Relaxed structures: P63mc ZnO(10-10) on P3121 Se(10-10)

5 cells of ZnO(10-10) on 4 of Se(10-10), with [2-423] along [1-210]; the film is strained by +4.1% and −0.8% in the plane and −1.7% along its normal. The learned potential PET-MAD placed the film on the substrate, for up to three pairs of terminations. DFT then relaxed up to 6 Å on each side of the interface, with the rest of the substrate held and the rest of the film rigid, and the same atoms of each slab alone.

The interface (80 O, 72 Se and 80 Zn atoms), relaxed in r2SCAN+rVV10:
232
Lattice="-8.6239 0 0 -4.312 -10.0624 0 0 0 56" pbc="T T F"
Se -10.334 -5.137 6.533
Se -6.022 -5.137 6.533
Se -6.022 -0.106 6.533
Se -1.71 -0.106 6.533
Se -11.751 -8.465 7.312
Se -7.439 -8.465 7.312
Se -7.439 -3.433 7.312
Se -3.127 -3.433 7.312
Se -10.316 -6.803 8.228
Se -6.005 -6.803 8.228
Se -6.005 -1.772 8.228
Se -1.693 -1.772 8.228
Se -8.168 -5.044 10.412
Se -3.856 -5.044 10.412
Se -8.168 -0.013 10.412
Se -3.856 -0.013 10.412
Se -9.606 -8.385 11.257
Se -5.294 -8.385 11.257
Se -9.606 -3.354 11.257
Se -5.294 -3.354 11.257
Se -8.133 -6.708 12.108
Se -3.821 -6.708 12.108
Se -8.133 -1.677 12.108
Se -3.821 -1.677 12.108
Se -10.289 -5.031 14.14
Se -5.977 -5.031 14.14
Se -5.977 0 14.14
Se -1.665 0 14.14
Se -11.762 -8.385 14.991
Se -7.45 -8.385 14.991
Se -7.45 -3.354 14.991
Se -3.138 -3.354 14.991
Se -10.289 -6.708 15.842
Se -5.977 -6.708 15.842
Se -5.977 -1.677 15.842
Se -1.665 -1.677 15.842
Se -8.133 -5.031 17.875
Se -3.821 -5.031 17.875
Se -8.133 0 17.875
Se -3.821 0 17.875
Se -9.606 -8.385 18.726
Se -5.294 -8.385 18.726
Se -9.606 -3.354 18.726
Se -5.294 -3.354 18.726
Se -8.133 -6.708 19.576
Se -3.821 -6.708 19.576
Se -8.133 -1.677 19.576
Se -3.821 -1.677 19.576
Se -10.289 -5.031 21.609
Se -5.977 -5.031 21.609
Se -5.977 0 21.609
Se -1.665 0 21.609
Se -11.751 -8.365 22.422
Se -7.444 -8.399 22.5
Se -7.448 -3.354 22.46
Se -3.134 -3.351 22.458
Se -10.308 -6.687 23.323
Se -5.982 -6.707 23.319
Se -6.005 -1.668 23.329
Se -1.66 -1.674 23.315
Se -12.452 -10.022 25.25
Se -3.958 -4.922 25.429
Se -8.085 -4.999 25.502
Se -3.77 -0.012 25.64
Se -5.2 -8.371 26.297
Se -9.559 -3.315 26.323
Se -9.541 -8.366 26.359
Se -5.402 -3.369 26.47
Se -3.586 -6.727 26.916
Se -8.323 -1.48 27.141
Se -8.196 -6.627 27.315
Se -3.762 -1.785 27.273
O -10.559 -9.874 29.441
O -2.772 -3.836 29.396
O -7.947 -7.901 29.493
O -5.434 -5.803 29.534
Zn -4.948 -1.163 29.47
Zn -4.147 -7.16 29.616
Zn -10.137 -5.215 29.55
O -8.759 -1.903 29.615
Zn -6.666 -9.25 29.711
Zn -7.485 -3.271 29.792
Zn -9.686 -8.366 30.221
O -10.961 -6.836 30.247
Zn -4.45 -4.306 30.212
O -4.887 -8.843 30.269
Zn -7.075 -6.362 30.311
O -8.392 -4.876 30.307
O -5.722 -2.777 30.287
Zn -1.901 -2.344 30.251
O -3.176 -0.817 30.3
Zn -7.894 -0.294 30.266
O -9.236 -8.867 32.142
O -4.051 -4.84 32.145
Zn -5.314 -8.337 32.197
O -6.641 -6.878 32.196
Zn -2.743 -6.313 32.158
Zn -8.8 -4.312 32.211
O -1.48 -2.842 32.168
Zn -6.177 -2.269 32.186
O -7.505 -0.812 32.181
Zn -3.617 -0.283 32.181
O -6.204 -9.879 33.022
Zn -10.921 -9.352 33.032
O -3.607 -7.855 33.023
Zn -8.351 -7.361 33.034
O -9.662 -5.865 33.03
Zn -5.742 -5.331 33.02
O -7.064 -3.834 33.011
Zn -3.174 -3.328 33.032
O -4.473 -1.824 33.037
Zn -0.582 -1.318 33.025
O -10.521 -9.876 34.895
Zn -6.616 -9.36 34.889
O -7.934 -7.864 34.895
Zn -4.029 -7.347 34.889
O -5.347 -5.851 34.895
Zn -10.066 -5.335 34.889
O -2.759 -3.839 34.895
Zn -7.479 -3.322 34.889
O -8.796 -1.826 34.895
Zn -4.891 -1.31 34.889
O -4.915 -8.87 35.778
Zn -9.635 -8.353 35.783
O -10.952 -6.858 35.778
Zn -7.048 -6.341 35.783
O -8.364 -4.846 35.778
Zn -4.46 -4.328 35.783
O -5.777 -2.833 35.778
Zn -1.873 -2.316 35.783
O -3.19 -0.821 35.778
Zn -7.91 -0.303 35.783
O -9.227 -8.87 37.645
Zn -5.323 -8.353 37.64
O -6.64 -6.857 37.645
Zn -2.736 -6.341 37.64
O -4.053 -4.845 37.645
Zn -8.772 -4.328 37.64
O -1.466 -2.832 37.645
Zn -6.185 -2.316 37.64
O -7.503 -0.82 37.645
Zn -3.598 -0.303 37.64
O -6.208 -9.877 38.528
Zn -10.928 -9.36 38.533
O -3.621 -7.864 38.528
Zn -8.341 -7.347 38.533
O -9.658 -5.852 38.528
Zn -5.754 -5.335 38.533
O -7.071 -3.839 38.528
Zn -3.167 -3.322 38.533
O -4.484 -1.827 38.528
Zn -0.58 -1.31 38.533
O -10.521 -9.876 40.396
Zn -6.616 -9.36 40.39
O -7.934 -7.864 40.396
Zn -4.029 -7.347 40.39
O -5.347 -5.851 40.396
Zn -10.066 -5.335 40.39
O -2.759 -3.839 40.396
Zn -7.479 -3.322 40.39
O -8.796 -1.826 40.396
Zn -4.891 -1.31 40.39
O -4.915 -8.87 41.279
Zn -9.635 -8.353 41.283
O -10.952 -6.858 41.279
Zn -7.048 -6.341 41.283
O -8.364 -4.846 41.279
Zn -4.46 -4.328 41.283
O -5.777 -2.833 41.279
Zn -1.873 -2.316 41.283
O -3.19 -0.821 41.279
Zn -7.91 -0.303 41.283
O -9.227 -8.87 43.146
Zn -5.323 -8.353 43.14
O -6.64 -6.857 43.146
Zn -2.736 -6.341 43.14
O -4.053 -4.845 43.146
Zn -8.772 -4.328 43.14
O -1.466 -2.832 43.146
Zn -6.185 -2.316 43.14
O -7.503 -0.82 43.146
Zn -3.598 -0.303 43.14
O -6.208 -9.877 44.029
Zn -10.928 -9.36 44.034
O -3.621 -7.864 44.029
Zn -8.341 -7.347 44.034
O -9.658 -5.852 44.029
Zn -5.754 -5.335 44.034
O -7.071 -3.839 44.029
Zn -3.167 -3.322 44.034
O -4.484 -1.827 44.029
Zn -0.58 -1.31 44.034
O -10.514 -9.886 45.89
Zn -6.606 -9.369 45.908
O -7.927 -7.874 45.89
Zn -4.019 -7.357 45.908
O -5.34 -5.861 45.89
Zn -10.056 -5.344 45.908
O -2.752 -3.849 45.89
Zn -7.469 -3.332 45.908
O -8.789 -1.836 45.89
Zn -4.882 -1.319 45.908
Zn -9.644 -8.337 46.714
Zn -7.057 -6.324 46.714
Zn -4.47 -4.312 46.714
Zn -1.883 -2.299 46.714
Zn -7.92 -0.287 46.714
O -4.914 -8.873 46.772
O -10.951 -6.861 46.772
O -8.364 -4.848 46.772
O -5.776 -2.836 46.772
O -3.189 -0.824 46.772
O -9.225 -8.873 48.627
O -6.638 -6.86 48.627
O -4.051 -4.848 48.627
O -1.463 -2.835 48.627
O -7.5 -0.823 48.627
Zn -5.319 -8.344 48.728
Zn -2.732 -6.332 48.728
Zn -8.769 -4.319 48.728
Zn -6.182 -2.307 48.728
Zn -3.595 -0.294 48.728
Zn -11.031 -9.207 49.168
Zn -8.443 -7.195 49.168
Zn -5.856 -5.182 49.168
Zn -3.269 -3.17 49.168
Zn -0.682 -1.157 49.168
O -6.215 -9.866 49.459
O -3.628 -7.853 49.459
O -9.665 -5.841 49.459
O -7.078 -3.828 49.459
O -4.49 -1.816 49.459

The strained slab of P63mc ZnO(10-10) alone (80 O and 80 Zn atoms), relaxed in r2SCAN+rVV10:
160
Lattice="-8.6239 0 0 -4.312 -10.0624 0 0 0 33.6" pbc="T T F"
O -10.523 -9.878 6.804
O -7.936 -7.866 6.804
O -5.348 -5.853 6.804
O -2.761 -3.841 6.804
O -8.798 -1.828 6.804
Zn -6.711 -9.217 7.095
Zn -4.124 -7.205 7.095
Zn -10.161 -5.193 7.095
Zn -7.574 -3.18 7.095
Zn -4.986 -1.168 7.095
Zn -9.629 -8.354 7.535
Zn -7.041 -6.341 7.535
Zn -4.454 -4.329 7.535
Zn -1.867 -2.316 7.535
Zn -7.904 -0.304 7.535
O -4.907 -8.881 7.637
O -10.944 -6.868 7.637
O -8.357 -4.856 7.637
O -5.769 -2.843 7.637
O -3.182 -0.831 7.637
O -9.22 -8.88 9.489
Zn -5.327 -8.342 9.549
O -6.633 -6.868 9.489
Zn -2.739 -6.329 9.549
O -4.045 -4.855 9.489
Zn -8.776 -4.317 9.549
O -1.458 -2.843 9.489
Zn -6.189 -2.304 9.549
O -7.495 -0.83 9.489
Zn -3.602 -0.292 9.549
O -6.195 -9.893 10.372
Zn -10.913 -9.376 10.353
O -3.608 -7.881 10.372
Zn -8.326 -7.364 10.353
O -9.644 -5.868 10.372
Zn -5.739 -5.351 10.353
O -7.057 -3.856 10.372
Zn -3.152 -3.339 10.353
O -4.47 -1.843 10.372
Zn -9.188 -1.326 10.353
O -10.515 -9.884 12.232
Zn -6.611 -9.367 12.227
O -7.928 -7.871 12.232
Zn -4.024 -7.354 12.227
O -5.341 -5.859 12.232
Zn -10.06 -5.342 12.227
O -2.754 -3.846 12.232
Zn -7.473 -3.329 12.227
O -8.791 -1.834 12.232
Zn -4.886 -1.317 12.227
O -4.909 -8.878 13.115
Zn -9.629 -8.361 13.12
O -10.946 -6.865 13.115
Zn -7.042 -6.348 13.12
O -8.359 -4.853 13.115
Zn -4.455 -4.336 13.12
O -5.772 -2.841 13.115
Zn -1.868 -2.323 13.12
O -3.185 -0.828 13.115
Zn -7.904 -0.311 13.12
O -9.222 -8.877 14.983
Zn -5.317 -8.361 14.977
O -6.635 -6.865 14.983
Zn -2.73 -6.348 14.977
O -4.047 -4.852 14.983
Zn -8.767 -4.336 14.977
O -1.46 -2.84 14.983
Zn -6.18 -2.323 14.977
O -7.497 -0.827 14.983
Zn -3.592 -0.311 14.977
O -6.203 -9.884 15.866
Zn -10.923 -9.367 15.87
O -3.616 -7.872 15.866
Zn -8.336 -7.355 15.87
O -9.652 -5.859 15.866
Zn -5.748 -5.342 15.87
O -7.065 -3.847 15.866
Zn -3.161 -3.33 15.87
O -4.478 -1.834 15.866
Zn -0.574 -1.317 15.87
O -10.515 -9.884 17.733
Zn -6.611 -9.367 17.727
O -7.928 -7.871 17.733
Zn -4.024 -7.354 17.727
O -5.341 -5.859 17.733
Zn -10.06 -5.342 17.727
O -2.754 -3.846 17.733
Zn -7.473 -3.329 17.727
O -8.791 -1.834 17.733
Zn -4.886 -1.317 17.727
O -4.909 -8.878 18.616
Zn -9.629 -8.361 18.621
O -10.946 -6.865 18.616
Zn -7.042 -6.348 18.621
O -8.359 -4.853 18.616
Zn -4.455 -4.336 18.621
O -5.772 -2.841 18.616
Zn -1.868 -2.323 18.621
O -3.185 -0.828 18.616
Zn -7.904 -0.311 18.621
O -9.222 -8.877 20.483
Zn -5.317 -8.361 20.478
O -6.635 -6.865 20.483
Zn -2.73 -6.348 20.478
O -4.047 -4.852 20.483
Zn -8.767 -4.336 20.478
O -1.46 -2.84 20.483
Zn -6.18 -2.323 20.478
O -7.497 -0.827 20.483
Zn -3.592 -0.311 20.478
O -6.203 -9.884 21.366
Zn -10.923 -9.367 21.371
O -3.616 -7.872 21.366
Zn -8.336 -7.355 21.371
O -9.652 -5.859 21.366
Zn -5.748 -5.342 21.371
O -7.065 -3.847 21.366
Zn -3.161 -3.33 21.371
O -4.478 -1.834 21.366
Zn -0.574 -1.317 21.371
O -10.509 -9.894 23.227
Zn -6.601 -9.377 23.245
O -7.921 -7.881 23.227
Zn -4.014 -7.364 23.245
O -5.334 -5.869 23.227
Zn -10.05 -5.352 23.245
O -2.747 -3.856 23.227
Zn -7.463 -3.339 23.245
O -8.784 -1.844 23.227
Zn -4.876 -1.327 23.245
O -4.909 -8.881 24.109
Zn -9.639 -8.344 24.052
O -10.945 -6.869 24.109
Zn -7.052 -6.332 24.052
O -8.358 -4.856 24.109
Zn -4.464 -4.319 24.052
O -5.771 -2.844 24.109
Zn -1.877 -2.307 24.052
O -3.184 -0.831 24.109
Zn -7.914 -0.294 24.052
O -9.22 -8.88 25.965
O -6.632 -6.867 25.965
O -4.045 -4.855 25.965
O -1.458 -2.842 25.965
O -7.495 -0.83 25.965
Zn -5.314 -8.352 26.065
Zn -2.727 -6.339 26.065
Zn -8.764 -4.327 26.065
Zn -6.176 -2.314 26.065
Zn -3.589 -0.302 26.065
Zn -11.025 -9.215 26.506
Zn -8.438 -7.202 26.506
Zn -5.851 -5.19 26.506
Zn -3.264 -3.177 26.506
Zn -0.676 -1.165 26.506
O -6.21 -9.873 26.796
O -3.623 -7.861 26.796
O -9.659 -5.848 26.796
O -7.072 -3.836 26.796
O -4.485 -1.823 26.796
